Relaxed structures from a DFT study of H2 adsorbed on Co/Si-terminated CoSi2(110)

They can include metastable forms and reference structures, such as a clean host or a free molecule. Learned potentials proposed many of the starting structures, and made any amorphous part.

A slab (Co30H2Si60), relaxed in rev-vdW-DF2 with the first 54 atoms held:
92
Lattice="11.3475 0 0 -3.7825 10.6985 0 0 0 22.5" pbc="T T F"
Co 0 0 6
Si 6.935 0.446 6
Si 9.456 1.337 6
Co 5.043 1.783 6
Si 0.63 2.229 6
Si 3.152 3.12 6
Co -1.261 3.566 6
Si 5.674 4.012 6
Si 8.195 4.904 6
Co 3.783 5.349 6
Si -0.63 5.795 6
Si 1.891 6.687 6
Co -2.522 7.132 6
Si 4.413 7.578 6
Si 6.935 8.47 6
Co 2.522 8.915 6
Si -1.891 9.361 6
Si 0.63 10.253 6
Si 1.261 0.446 7.891
Co 8.195 0.892 7.891
Si 3.783 1.337 7.891
Si 6.304 2.229 7.891
Co 1.891 2.675 7.891
Si 8.826 3.12 7.891
Si 0 4.012 7.891
Co 6.935 4.458 7.891
Si 2.522 4.904 7.891
Si 5.043 5.795 7.891
Co 0.63 6.241 7.891
Si 7.565 6.687 7.891
Si -1.261 7.578 7.891
Co 5.674 8.024 7.891
Si 1.261 8.47 7.891
Si 3.782 9.361 7.891
Co -0.63 9.807 7.891
Si 6.304 10.253 7.891
Co 0 0 9.783
Si 6.935 0.446 9.783
Si 9.456 1.337 9.783
Co 5.043 1.783 9.783
Si 0.63 2.229 9.783
Si 3.152 3.12 9.783
Co -1.261 3.566 9.783
Si 5.674 4.012 9.783
Si 8.195 4.904 9.783
Co 3.783 5.349 9.783
Si -0.63 5.795 9.783
Si 1.891 6.687 9.783
Co -2.522 7.132 9.783
Si 4.413 7.578 9.783
Si 6.935 8.47 9.783
Co 2.522 8.915 9.783
Si -1.891 9.361 9.783
Si 0.63 10.253 9.783
Co 8.19 0.886 11.649
Co 6.932 4.479 11.619
Co 0.61 6.247 11.617
Co 5.696 8.016 11.61
Co -0.63 9.785 11.641
Si 1.261 0.436 11.683
Si 3.794 1.319 11.686
Si 6.299 2.246 11.687
Co 1.897 2.68 11.684
Si 8.821 3.128 11.685
Si -0.02 4.021 11.69
Si 2.518 4.933 11.694
Si 5.029 5.802 11.707
Si 1.281 8.462 11.708
Si 3.788 9.336 11.696
Si 6.317 10.246 11.688
Si 7.604 6.7 11.754
Si -1.299 7.559 11.751
Si 6.921 0.411 13.517
Si 9.464 1.34 13.521
Co 5.055 1.783 13.545
Si 0.558 2.209 13.489
Si 3.23 3.171 13.487
Si -1.863 9.389 13.535
Co 10.058 3.59 13.558
Si 5.702 4.04 13.578
Si 8.122 4.863 13.555
Co 3.769 5.404 13.569
Si -0.568 5.8 13.565
Si 1.808 6.643 13.58
Si 4.514 7.629 13.586
Si 6.866 8.456 13.569
Co 2.544 8.867 13.572
Si 0.644 10.241 13.551
Co -3.775 10.675 13.557
Co -2.52 7.126 13.721
H 8.402 7.047 15.307
H -2.098 7.202 15.307

A slab (Co30H2Si60), relaxed in rev-vdW-DF2 with the first 54 atoms held:
92
Lattice="11.3475 0 0 -3.7825 10.6985 0 0 0 22.5" pbc="T T F"
Co 0 0 6
Si 6.935 0.446 6
Si 9.456 1.337 6
Co 5.043 1.783 6
Si 0.63 2.229 6
Si 3.152 3.12 6
Co -1.261 3.566 6
Si 5.674 4.012 6
Si 8.195 4.904 6
Co 3.783 5.349 6
Si -0.63 5.795 6
Si 1.891 6.687 6
Co -2.522 7.132 6
Si 4.413 7.578 6
Si 6.935 8.47 6
Co 2.522 8.915 6
Si -1.891 9.361 6
Si 0.63 10.253 6
Si 1.261 0.446 7.891
Co 8.195 0.892 7.891
Si 3.783 1.337 7.891
Si 6.304 2.229 7.891
Co 1.891 2.675 7.891
Si 8.826 3.12 7.891
Si 0 4.012 7.891
Co 6.935 4.458 7.891
Si 2.522 4.904 7.891
Si 5.043 5.795 7.891
Co 0.63 6.241 7.891
Si 7.565 6.687 7.891
Si -1.261 7.578 7.891
Co 5.674 8.024 7.891
Si 1.261 8.47 7.891
Si 3.782 9.361 7.891
Co -0.63 9.807 7.891
Si 6.304 10.253 7.891
Co 0 0 9.783
Si 6.935 0.446 9.783
Si 9.456 1.337 9.783
Co 5.043 1.783 9.783
Si 0.63 2.229 9.783
Si 3.152 3.12 9.783
Co -1.261 3.566 9.783
Si 5.674 4.012 9.783
Si 8.195 4.904 9.783
Co 3.783 5.349 9.783
Si -0.63 5.795 9.783
Si 1.891 6.687 9.783
Co -2.522 7.132 9.783
Si 4.413 7.578 9.783
Si 6.935 8.47 9.783
Co 2.522 8.915 9.783
Si -1.891 9.361 9.783
Si 0.63 10.253 9.783
Co 8.217 0.885 11.611
Co 1.892 2.653 11.633
Co 5.671 8.045 11.624
Co -0.653 9.813 11.615
Si 3.801 1.33 11.708
Si 6.309 2.202 11.696
Si 8.841 3.114 11.689
Si 0.001 4.002 11.683
Co 6.928 4.452 11.658
Si 2.531 4.885 11.687
Si 5.037 5.813 11.687
Co 0.637 6.246 11.675
Si 7.561 6.695 11.684
Si -1.28 7.586 11.69
Si 1.257 8.498 11.694
Si 3.767 9.369 11.708
Si 1.222 0.428 11.753
Si 6.343 10.268 11.754
Si 0.675 2.261 13.543
Si 5.644 3.971 13.51
Si 8.22 4.909 13.512
Co 3.788 5.349 13.543
Si -0.687 5.78 13.496
Si 1.953 6.735 13.495
Si 7.036 0.496 13.587
Si 9.39 1.326 13.568
Co 5.065 1.73 13.571
Si 3.152 3.102 13.561
Co -1.247 3.542 13.557
Co 8.801 7.156 13.558
Si 4.431 7.604 13.573
Si 6.871 8.432 13.551
Co 2.505 8.972 13.57
Si -1.828 9.368 13.567
Si 0.539 10.207 13.581
Co -3.782 10.696 13.722
H 0.422 0.073 15.31
H 7.141 10.619 15.309

A slab (Co30H2Si60), relaxed in rev-vdW-DF2 with the first 54 atoms held:
92
Lattice="11.3475 0 0 -3.7825 10.6985 0 0 0 22.5" pbc="T T F"
Co 0 0 6
Si 6.935 0.446 6
Si 9.456 1.337 6
Co 5.043 1.783 6
Si 0.63 2.229 6
Si 3.152 3.12 6
Co -1.261 3.566 6
Si 5.674 4.012 6
Si 8.195 4.904 6
Co 3.783 5.349 6
Si -0.63 5.795 6
Si 1.891 6.687 6
Co -2.522 7.132 6
Si 4.413 7.578 6
Si 6.935 8.47 6
Co 2.522 8.915 6
Si -1.891 9.361 6
Si 0.63 10.253 6
Si 1.261 0.446 7.891
Co 8.195 0.892 7.891
Si 3.783 1.337 7.891
Si 6.304 2.229 7.891
Co 1.891 2.675 7.891
Si 8.826 3.12 7.891
Si 0 4.012 7.891
Co 6.935 4.458 7.891
Si 2.522 4.904 7.891
Si 5.043 5.795 7.891
Co 0.63 6.241 7.891
Si 7.565 6.687 7.891
Si -1.261 7.578 7.891
Co 5.674 8.024 7.891
Si 1.261 8.47 7.891
Si 3.782 9.361 7.891
Co -0.63 9.807 7.891
Si 6.304 10.253 7.891
Co 0 0 9.783
Si 6.935 0.446 9.783
Si 9.456 1.337 9.783
Co 5.043 1.783 9.783
Si 0.63 2.229 9.783
Si 3.152 3.12 9.783
Co -1.261 3.566 9.783
Si 5.674 4.012 9.783
Si 8.195 4.904 9.783
Co 3.783 5.349 9.783
Si -0.63 5.795 9.783
Si 1.891 6.687 9.783
Co -2.522 7.132 9.783
Si 4.413 7.578 9.783
Si 6.935 8.47 9.783
Co 2.522 8.915 9.783
Si -1.891 9.361 9.783
Si 0.63 10.253 9.783
Co 8.201 0.898 11.645
Co 1.89 2.696 11.643
Co 6.911 4.465 11.608
Co 0.652 6.236 11.616
Co 5.677 8.002 11.618
Si 1.25 0.464 11.686
Si 3.782 1.346 11.682
Si 6.291 2.234 11.689
Si 8.819 3.147 11.696
Si -0.021 4.022 11.708
Si 7.579 6.677 11.707
Si -1.257 7.547 11.694
Si 1.283 8.461 11.69
Si 3.789 9.355 11.684
Co -0.637 9.8 11.687
Si 6.308 10.235 11.687
Si 2.559 4.924 11.751
Si 5.004 5.781 11.754
Co 11.334 0 13.543
Si 6.933 0.446 13.524
Si 9.464 1.374 13.521
Si 0.608 2.241 13.549
Si 3.128 3.095 13.533
Si -1.975 9.304 13.486
Si 0.708 10.273 13.486
Co 5.035 1.805 13.557
Co 10.06 3.622 13.572
Si 5.739 4.025 13.569
Si 8.083 4.849 13.589
Si -0.539 5.84 13.582
Si 1.832 6.684 13.564
Co 8.841 7.069 13.569
Si 4.489 7.619 13.556
Si 6.908 8.438 13.58
Co 2.554 8.893 13.559
Co 3.78 5.356 13.721
H 3.362 5.277 15.309
H 4.207 5.437 15.307

A slab (Co30H2Si60), relaxed in rev-vdW-DF2 with the first 54 atoms held:
92
Lattice="11.3475 0 0 -3.7825 10.6985 0 0 0 22.5" pbc="T T F"
Co 0 0 6
Si 6.935 0.446 6
Si 9.456 1.337 6
Co 5.043 1.783 6
Si 0.63 2.229 6
Si 3.152 3.12 6
Co -1.261 3.566 6
Si 5.674 4.012 6
Si 8.195 4.904 6
Co 3.783 5.349 6
Si -0.63 5.795 6
Si 1.891 6.687 6
Co -2.522 7.132 6
Si 4.413 7.578 6
Si 6.935 8.47 6
Co 2.522 8.915 6
Si -1.891 9.361 6
Si 0.63 10.253 6
Si 1.261 0.446 7.891
Co 8.195 0.892 7.891
Si 3.783 1.337 7.891
Si 6.304 2.229 7.891
Co 1.891 2.675 7.891
Si 8.826 3.12 7.891
Si 0 4.012 7.891
Co 6.935 4.458 7.891
Si 2.522 4.904 7.891
Si 5.043 5.795 7.891
Co 0.63 6.241 7.891
Si 7.565 6.687 7.891
Si -1.261 7.578 7.891
Co 5.674 8.024 7.891
Si 1.261 8.47 7.891
Si 3.782 9.361 7.891
Co -0.63 9.807 7.891
Si 6.304 10.253 7.891
Co 0 0 9.783
Si 6.935 0.446 9.783
Si 9.456 1.337 9.783
Co 5.043 1.783 9.783
Si 0.63 2.229 9.783
Si 3.152 3.12 9.783
Co -1.261 3.566 9.783
Si 5.674 4.012 9.783
Si 8.195 4.904 9.783
Co 3.783 5.349 9.783
Si -0.63 5.795 9.783
Si 1.891 6.687 9.783
Co -2.522 7.132 9.783
Si 4.413 7.578 9.783
Si 6.935 8.47 9.783
Co 2.522 8.915 9.783
Si -1.891 9.361 9.783
Si 0.63 10.253 9.783
Co 8.199 0.896 11.646
Co 1.892 2.694 11.639
Co 6.915 4.466 11.612
Co 0.65 6.233 11.62
Co 5.674 8.004 11.619
Si 1.249 0.464 11.688
Si 3.784 1.349 11.683
Si 6.292 2.235 11.688
Si 8.822 3.143 11.696
Si -0.019 4.017 11.707
Si 7.578 6.681 11.707
Si -1.258 7.551 11.693
Si 1.28 8.461 11.689
Si 3.785 9.353 11.685
Co -0.635 9.804 11.684
Si 6.309 10.236 11.688
Si 2.56 4.921 11.75
Si 5.006 5.781 11.753
Co 11.335 0.001 13.546
Si 6.929 0.445 13.524
Si 9.463 1.365 13.519
Si 3.122 3.091 13.537
Si -1.967 9.316 13.487
Si 0.704 10.273 13.489
Co 5.037 1.809 13.558
Si 0.625 2.239 13.554
Co 10.069 3.604 13.571
Si 5.745 4.026 13.567
Si 8.109 4.857 13.581
Si -0.563 5.832 13.574
Si 1.831 6.683 13.56
Co 8.834 7.087 13.568
Si 4.483 7.617 13.554
Si 6.901 8.444 13.578
Co 2.548 8.891 13.56
Co 3.781 5.353 13.72
H 3.367 5.258 15.31
H 4.205 5.452 15.308
